Relaxed structures from a DFT study of one Ca atom on free-standing pristine monolayer 1H-NbS2

They can include metastable forms and reference structures, such as a clean host or a free molecule. Learned potentials proposed many of the starting structures, and made any amorphous part.

A slab (CaNb16S32), relaxed in rev-vdW-DF2:
49
Lattice="13.3287 0 0 -6.6643 11.543 0 0 0 17" pbc="T T F"
S 5.006 0.953 6.128
S 8.309 0.958 6.143
S 6.661 3.847 6.094
S -0.008 3.851 6.139
S 3.322 3.864 6.142
S 9.988 3.865 6.143
S 4.978 6.731 6.143
S 8.34 6.727 6.128
S -3.333 9.618 6.134
S 3.323 9.621 6.139
S 1.656 0.966 6.199
S 11.655 0.964 6.19
S -1.678 6.737 6.162
S 1.659 6.735 6.155
S -0.011 9.625 6.162
S 6.654 9.622 6.199
Nb 3.387 1.938 7.688
Nb 9.957 1.944 7.69
Nb -0.011 1.966 7.715
Nb 6.649 1.968 7.693
Nb -1.66 4.788 7.713
Nb 1.654 4.794 7.711
Nb 5.042 4.781 7.69
Nb 8.282 4.796 7.693
Nb 6.678 7.637 7.688
Nb -3.359 7.714 7.712
Nb 0.002 7.692 7.716
Nb 3.337 7.711 7.711
Nb -4.954 10.553 7.712
Nb -1.697 10.592 7.712
Nb 1.685 10.583 7.713
Nb 4.955 10.566 7.715
S 1.723 0.998 9.279
S 5.015 0.971 9.274
S 8.302 0.974 9.262
S 11.595 0.999 9.292
S 6.66 3.848 9.295
S -0.005 3.861 9.306
S 3.343 3.861 9.258
S 9.969 3.863 9.262
S -1.684 6.733 9.269
S 1.667 6.731 9.274
S 4.99 6.713 9.258
S 8.329 6.711 9.274
S 6.659 9.549 9.28
S -3.325 9.613 9.31
S -0.01 9.631 9.269
S 3.316 9.614 9.306
Ca -6.662 11.54 10.906

A slab (CaNb16S32), relaxed in rev-vdW-DF2:
49
Lattice="13.3287 0 0 -6.6643 11.543 0 0 0 17" pbc="T T F"
S 0.004 9.619 6.049
S 1.679 0.953 6.098
S 4.998 0.961 6.09
S 8.328 0.955 6.07
S 11.636 0.954 6.111
S -0.007 3.874 6.106
S 3.343 3.86 6.061
S 6.655 3.862 6.105
S 9.983 3.857 6.056
S -1.662 6.736 6.072
S 1.66 6.742 6.088
S 5 6.73 6.094
S 8.315 6.732 6.111
S -3.333 9.621 6.087
S 3.32 9.621 6.081
S 6.661 9.606 6.062
Nb 0.004 1.926 7.597
Nb 6.694 1.927 7.642
Nb 3.352 1.966 7.628
Nb 9.953 1.971 7.633
Nb -1.724 4.819 7.633
Nb 1.716 4.811 7.632
Nb -3.316 7.677 7.643
Nb -0.012 7.722 7.639
Nb 3.347 7.695 7.645
Nb -5.022 10.541 7.629
Nb 5.017 10.529 7.632
Nb -1.629 10.555 7.636
Nb 1.643 10.577 7.639
Nb 4.98 4.811 7.662
Nb 8.359 4.786 7.662
Nb 6.649 7.714 7.662
S 1.687 0.95 9.204
S 11.635 0.95 9.196
S 4.993 0.964 9.189
S 8.334 0.959 9.214
S 3.33 3.849 9.24
S 9.999 3.847 9.249
S -0.004 3.878 9.201
S 6.657 3.853 9.214
S -1.662 6.729 9.213
S 1.659 6.735 9.198
S 4.994 6.734 9.226
S 8.323 6.735 9.208
S -3.338 9.624 9.194
S 0.002 9.62 9.233
S 3.326 9.625 9.204
S 6.663 9.622 9.241
Ca -0.012 1.926 10.951

A slab (CaNb16S32), relaxed in rev-vdW-DF2:
49
Lattice="13.3287 0 0 -6.6643 11.543 0 0 0 17" pbc="T T F"
S 8.297 0.979 6.143
S 11.623 0.968 6.103
S -0.025 3.879 6.106
S 3.287 3.871 6.14
S 6.625 3.881 6.117
S 9.948 3.875 6.108
S 1.639 6.745 6.121
S 8.281 6.75 6.113
S -1.696 6.754 6.142
S -0.044 9.645 6.143
S 3.309 9.636 6.124
S 6.62 9.645 6.139
S 1.623 0.988 6.196
S 4.96 0.977 6.166
S 4.958 6.757 6.161
S -3.363 9.643 6.168
Nb -0.109 1.984 7.677
Nb 3.318 1.975 7.703
Nb 6.641 1.975 7.679
Nb 10.007 1.962 7.677
Nb -1.697 4.783 7.676
Nb 1.617 4.829 7.7
Nb 4.967 4.799 7.702
Nb 8.305 4.826 7.682
Nb -3.39 7.684 7.677
Nb 0.002 7.708 7.693
Nb 3.269 7.73 7.702
Nb 6.66 7.725 7.701
Nb -5.053 10.568 7.701
Nb -1.684 10.593 7.705
Nb 1.654 10.575 7.694
Nb 4.96 10.618 7.699
S 8.31 0.992 9.229
S -1.702 6.737 9.228
S 4.962 6.755 9.246
S 1.563 1.022 9.257
S 5.027 1.016 9.292
S 11.612 0.988 9.274
S -0.048 3.879 9.27
S 3.287 3.881 9.284
S 6.647 3.881 9.263
S 9.953 3.873 9.253
S 1.63 6.744 9.28
S 8.293 6.732 9.266
S -3.365 9.566 9.287
S -0.03 9.636 9.271
S 3.306 9.645 9.278
S 6.613 9.64 9.282
Ca 3.27 0.033 10.897

A slab (CaNb16S32), relaxed in rev-vdW-DF2:
49
Lattice="13.3287 0 0 -6.6643 11.543 0 0 0 17" pbc="T T F"
S 3.008 0.171 5.623
S -3.171 8.309 6.156
Ca 0.725 0.489 6.976
Nb -2.579 10.286 7.026
S -1.372 6.511 7.643
S 7.983 6.619 7.557
S 6.349 9.644 7.621
S 9.943 3.814 7.868
S 1.659 6.694 7.923
S 4.841 6.711 7.893
S 8.229 1.054 8.024
S 0.012 3.72 8.011
S 3.219 3.791 8.028
S 6.55 3.838 7.961
S 3.186 9.732 7.959
S -0.263 9.762 7.959
S 11.624 1.058 8.079
S 4.925 1.034 8.172
Nb -3.357 7.399 8.613
S -3.65 9.781 9.121
Nb 6.522 7.864 9.265
Nb -1.752 4.83 9.429
Nb 8.3 4.845 9.368
Nb -0.03 7.705 9.381
Nb 4.922 4.85 9.529
Nb 3.239 7.776 9.477
Nb 4.955 10.551 9.523
Nb 1.551 10.666 9.546
Nb 6.619 2.025 9.65
Nb 9.887 2.055 9.589
Nb 1.587 4.838 9.585
S 1.528 0.691 9.711
Nb -0.288 2.147 9.846
Nb 3.394 2.145 9.758
Nb -1.569 10.783 9.881
S 8.411 6.998 10.601
S -1.913 6.948 10.695
S 9.898 4.017 11.05
S 1.566 6.835 11.042
S 5.007 6.845 10.955
S 6.564 9.596 10.976
S 8.283 1.015 11.149
S 6.673 4.047 11.078
S 3.235 9.695 11.055
S 11.508 0.952 11.214
S 3.271 4.017 11.232
S -0.152 4.082 11.225
S -0.037 9.554 11.17
S 4.97 1.111 11.377

A slab (CaNb16S32), relaxed in rev-vdW-DF2:
49
Lattice="13.3287 0 0 -6.6643 11.543 0 0 0 17" pbc="T T F"
S -1.665 6.737 6.048
S 1.677 0.975 6.06
S 4.992 0.98 6.109
S 8.316 0.973 6.057
S 11.657 0.994 6.115
S 3.337 3.848 6.095
S 6.648 3.85 6.105
S -0.008 3.86 6.086
S 10.001 3.856 6.076
S 1.655 6.74 6.088
S 4.995 6.722 6.059
S 8.331 6.74 6.09
S -3.335 9.623 6.089
S -0.001 9.619 6.077
S 3.306 9.616 6.112
S 6.68 9.615 6.103
Nb 0.06 1.932 7.635
Nb 9.934 1.937 7.635
Nb -1.672 4.841 7.639
Nb 1.679 4.803 7.645
Nb 8.337 4.793 7.643
Nb 3.361 7.65 7.633
Nb -3.295 7.679 7.638
Nb -0.029 7.693 7.64
Nb 6.635 7.658 7.631
Nb -4.975 10.629 7.632
Nb -1.648 10.585 7.645
Nb 1.63 10.634 7.635
Nb 5.001 10.581 7.601
Nb 3.308 1.927 7.662
Nb 6.694 1.913 7.662
Nb 4.988 4.832 7.662
S 1.665 0.967 9.246
S 4.993 0.972 9.212
S 11.66 0.996 9.2
S -0.007 3.854 9.201
S 3.331 3.853 9.225
S 6.656 3.854 9.213
S 10 3.85 9.21
S -1.667 6.737 9.236
S 1.662 6.743 9.198
S 4.997 6.736 9.245
S 8.326 6.741 9.192
S -3.339 9.625 9.196
S 0.004 9.622 9.211
S 3.305 9.609 9.202
S 6.687 9.608 9.206
S 8.33 0.966 9.251
Ca 4.991 10.59 10.952
